Relaxed structures: P6/mmm MgB2(0001) on Cmm2 V2MoO8(010)

7 cells of MgB2(0001) on 4 of V2MoO8(010), with [1-540] along [001]; the film is strained by +4.0% and −1.5% in the plane and −0.1% along its normal. The learned potential PET-MAD placed the film on the substrate, for up to three pairs of terminations. DFT then relaxed up to 6 Å on each side of the interface, with the rest of the substrate held and the rest of the film rigid, and the same atoms of each slab alone.

The interface (56 B, 28 Mg, 12 Mo, 96 O and 24 V atoms), relaxed in r2SCAN+rVV10:
216
Lattice="0 7.9982 0 -7.3084 -3.9991 0 0 0 56" pbc="T T F"
O -5.604 -0.55 7.354
O -1.95 -0.55 7.354
O -5.604 3.449 7.354
O -1.95 3.449 7.354
O -3.72 1.367 7.522
O -0.066 1.367 7.522
O -3.72 5.366 7.522
O -0.066 5.366 7.522
V -7.241 -0.22 7.759
V -3.586 -0.22 7.759
V -7.241 3.779 7.759
V -3.586 3.779 7.759
O -3.655 -0.401 9.493
O -3.655 3.598 9.493
O -0.001 3.598 9.493
O -0.001 7.597 9.493
O -5.537 -0.471 11.371
O -1.883 -0.471 11.371
Mo -3.784 -0.087 11.363
O -3.74 1.61 11.365
O -0.086 1.61 11.365
O -5.537 3.528 11.371
O -1.883 3.528 11.371
Mo -3.784 3.913 11.363
Mo -0.129 3.912 11.363
O -3.74 5.609 11.365
O -0.086 5.609 11.365
Mo -0.129 7.912 11.363
O -3.654 -0.395 13.23
O -3.654 3.604 13.23
O 0 3.604 13.23
O 0 7.604 13.23
V -3.654 -0.026 14.962
O -3.654 1.577 14.954
O 0 1.577 14.954
V -3.654 3.973 14.962
V 0 3.973 14.962
O -3.654 5.576 14.954
O 0 5.576 14.954
V 0 7.972 14.962
O -5.481 -0.349 15.364
O -1.827 -0.349 15.364
O -5.481 3.65 15.364
O -1.827 3.65 15.364
O -3.654 -0.349 16.941
O -3.654 3.65 16.941
O 0 3.65 16.941
O 0 7.649 16.941
V -5.481 -0.026 17.343
V -1.827 -0.026 17.343
V -5.481 3.973 17.343
V -1.827 3.973 17.343
O -5.481 -2.422 17.351
O -5.481 1.577 17.351
O -1.827 1.577 17.351
O -1.827 5.576 17.351
O -5.481 -0.395 19.076
O -1.827 -0.395 19.076
O -5.481 3.604 19.076
O -1.827 3.604 19.076
O -5.481 -2.396 20.952
O -3.654 -0.464 20.952
Mo -5.481 -0.102 20.952
Mo -1.827 -0.102 20.952
O -5.481 1.603 20.952
O -1.827 1.603 20.952
O -3.654 3.535 20.952
O 0 3.535 20.952
Mo -5.481 3.897 20.952
Mo -1.827 3.897 20.952
O -1.827 5.603 20.952
O 0 7.534 20.952
O -5.481 -0.395 22.829
O -1.827 -0.395 22.829
O -5.481 3.604 22.829
O -1.827 3.604 22.829
O -5.481 -2.422 24.553
V -5.481 -0.026 24.561
V -1.827 -0.026 24.561
O -5.481 1.577 24.553
O -1.827 1.577 24.553
V -5.481 3.973 24.561
V -1.827 3.973 24.561
O -1.827 5.576 24.553
O -3.654 -0.349 24.963
O -3.654 3.65 24.963
O 0 3.65 24.963
O 0 7.649 24.963
O -5.481 -0.349 26.54
O -1.827 -0.349 26.54
O -5.481 3.65 26.54
O -1.827 3.65 26.54
V -3.654 -0.026 26.942
V -3.654 3.973 26.942
V 0 3.973 26.942
V 0 7.972 26.942
O -3.654 1.577 26.95
O 0 1.577 26.95
O -3.654 5.576 26.95
O 0 5.576 26.95
O -3.654 -0.395 28.675
O -3.654 3.604 28.675
O 0 3.604 28.675
O 0 7.604 28.675
Mo -3.665 -0.215 30.52
O -5.455 3.392 30.542
Mo -7.29 3.779 30.518
Mo -3.661 3.817 30.485
Mo -0.026 3.806 30.489
O -3.643 5.527 30.525
O -5.532 -0.565 30.634
O -1.821 -0.519 30.636
O -1.84 3.362 30.64
O -0.046 5.516 30.568
O -3.681 1.485 30.725
O -7.285 -2.52 30.753
O -3.698 -0.708 32.547
O -7.064 3.301 32.584
O -3.731 3.764 32.555
O -0.163 3.824 32.705
V -3.19 -1.173 34.045
V -3.822 4.308 34.115
O -1.597 5.938 34.141
V -7.09 2.774 34.15
V -0.588 4.276 34.21
O -5.333 3.513 34.913
O -2.425 3.59 35.032
O -3.272 0.294 35.206
O -0.492 0.019 35.337
O -6.634 1.263 35.318
O -0.061 2.735 35.289
O -4.239 -2.179 35.375
Mg -1.76 1.607 35.466
Mg -6.183 -2.825 35.931
Mg -5.125 2.179 36.486
Mg -3.996 -0.652 36.753
Mg -7.08 -0.102 36.827
Mg -2.981 4.508 36.796
Mg -0.877 6.875 36.86
B -5.348 0.5 38.336
B -3.699 1.108 38.337
B -3.269 2.755 38.302
B -1.596 3.349 38.347
B -6.395 3.364 38.34
B -4.751 3.952 38.309
B -1.182 5.048 38.326
B -4.336 -2.369 38.377
B -5.768 -1.226 38.361
B -2.237 -0.044 38.39
B -0.575 0.554 38.403
B -6.803 1.682 38.36
B -0.129 2.183 38.386
B -2.652 6.252 38.358
Mg -6.089 -2.928 40.127
Mg -4.008 -0.631 40.141
Mg -7.133 -0.066 40.138
Mg -1.921 1.657 40.126
Mg -5.049 2.229 40.119
Mg -2.96 4.499 40.129
Mg -0.873 6.793 40.143
B -4.355 -2.35 41.858
B -5.744 -1.205 41.859
B -2.267 -0.065 41.858
B -5.399 0.506 41.858
B -0.524 0.509 41.859
B -3.656 1.08 41.859
B -6.788 1.651 41.859
B -0.179 2.22 41.858
B -3.311 2.791 41.858
B -6.443 3.363 41.858
B -1.568 3.365 41.859
B -4.7 3.936 41.859
B -1.223 5.077 41.858
B -2.612 6.222 41.859
Mg -6.094 -2.921 43.603
Mg -4.006 -0.635 43.603
Mg -7.138 -0.064 43.603
Mg -1.918 1.65 43.603
Mg -5.05 2.221 43.603
Mg -2.962 4.506 43.603
Mg -0.874 6.791 43.603
B -4.356 -2.353 45.31
B -5.743 -1.205 45.314
B -2.268 -0.067 45.31
B -5.4 0.504 45.31
B -0.523 0.509 45.314
B -3.655 1.08 45.314
B -6.787 1.651 45.314
B -0.18 2.218 45.31
B -3.312 2.789 45.31
B -6.444 3.36 45.31
B -1.567 3.365 45.314
B -4.699 3.936 45.314
B -1.224 5.074 45.31
B -2.611 6.222 45.314
Mg -6.096 -2.916 47.047
Mg -4.008 -0.631 47.047
Mg -7.14 -0.059 47.047
Mg -1.919 1.655 47.047
Mg -5.052 2.226 47.047
Mg -2.963 4.511 47.047
Mg -0.875 6.796 47.047
B -4.342 -2.331 48.725
B -5.755 -1.209 48.725
B -2.254 -0.046 48.725
B -5.386 0.526 48.725
B -0.535 0.505 48.725
B -3.667 1.076 48.725
B -6.799 1.648 48.725
B -0.166 2.239 48.725
B -3.298 2.811 48.725
B -6.43 3.382 48.725
B -1.579 3.362 48.725
B -4.711 3.933 48.725
B -1.21 5.096 48.725
B -2.623 6.218 48.725

The strained slab of P6/mmm MgB2(0001) alone (56 B and 28 Mg atoms), relaxed in r2SCAN+rVV10:
84
Lattice="0 7.9982 0 -7.3084 -3.9991 0 0 0 25.6" pbc="T T F"
Mg -6.085 -2.93 6.688
Mg -3.997 -0.645 6.688
Mg -7.129 -0.074 6.688
Mg -1.909 1.64 6.688
Mg -5.041 2.211 6.688
Mg -2.953 4.497 6.688
Mg -0.865 6.782 6.688
B -4.32 -2.356 8.387
B -5.762 -1.219 8.387
B -2.232 -0.071 8.386
B -5.364 0.501 8.386
B -0.542 0.495 8.387
B -3.674 1.066 8.387
B -6.806 1.637 8.387
B -0.144 2.214 8.386
B -3.276 2.786 8.386
B -6.409 3.357 8.386
B -1.586 3.351 8.387
B -4.718 3.922 8.387
B -1.188 5.071 8.386
B -2.63 6.208 8.387
Mg -6.085 -2.93 10.171
Mg -3.997 -0.645 10.171
Mg -7.129 -0.073 10.171
Mg -1.909 1.64 10.171
Mg -5.041 2.212 10.171
Mg -2.953 4.497 10.171
Mg -0.865 6.782 10.171
B -4.347 -2.36 11.896
B -5.736 -1.215 11.896
B -2.259 -0.075 11.896
B -5.391 0.497 11.896
B -0.515 0.499 11.896
B -3.647 1.07 11.896
B -6.78 1.642 11.896
B -0.171 2.211 11.896
B -3.303 2.782 11.896
B -6.435 3.353 11.896
B -1.559 3.356 11.896
B -4.692 3.927 11.896
B -1.215 5.067 11.896
B -2.603 6.212 11.896
Mg -6.086 -2.93 13.641
Mg -3.997 -0.645 13.641
Mg -7.13 -0.074 13.641
Mg -1.909 1.64 13.641
Mg -5.042 2.211 13.641
Mg -2.953 4.497 13.641
Mg -0.865 6.782 13.641
B -4.348 -2.362 15.347
B -2.26 -0.077 15.347
B -5.392 0.494 15.347
B -0.172 2.208 15.347
B -3.304 2.78 15.347
B -6.436 3.351 15.347
B -1.216 5.065 15.347
B -5.735 -1.215 15.351
B -0.514 0.499 15.351
B -3.647 1.07 15.351
B -6.779 1.642 15.351
B -1.559 3.355 15.351
B -4.691 3.927 15.351
B -2.603 6.212 15.351
Mg -6.087 -2.925 17.085
Mg -3.999 -0.64 17.085
Mg -7.131 -0.069 17.085
Mg -1.911 1.645 17.085
Mg -5.043 2.216 17.085
Mg -2.955 4.501 17.085
Mg -0.867 6.787 17.085
B -4.334 -2.341 18.762
B -5.747 -1.218 18.762
B -2.246 -0.055 18.762
B -5.378 0.516 18.762
B -0.526 0.496 18.762
B -3.658 1.067 18.762
B -6.791 1.638 18.762
B -0.158 2.23 18.762
B -3.29 2.801 18.762
B -6.422 3.372 18.762
B -1.57 3.352 18.762
B -4.702 3.923 18.762
B -1.202 5.086 18.762
B -2.614 6.208 18.762
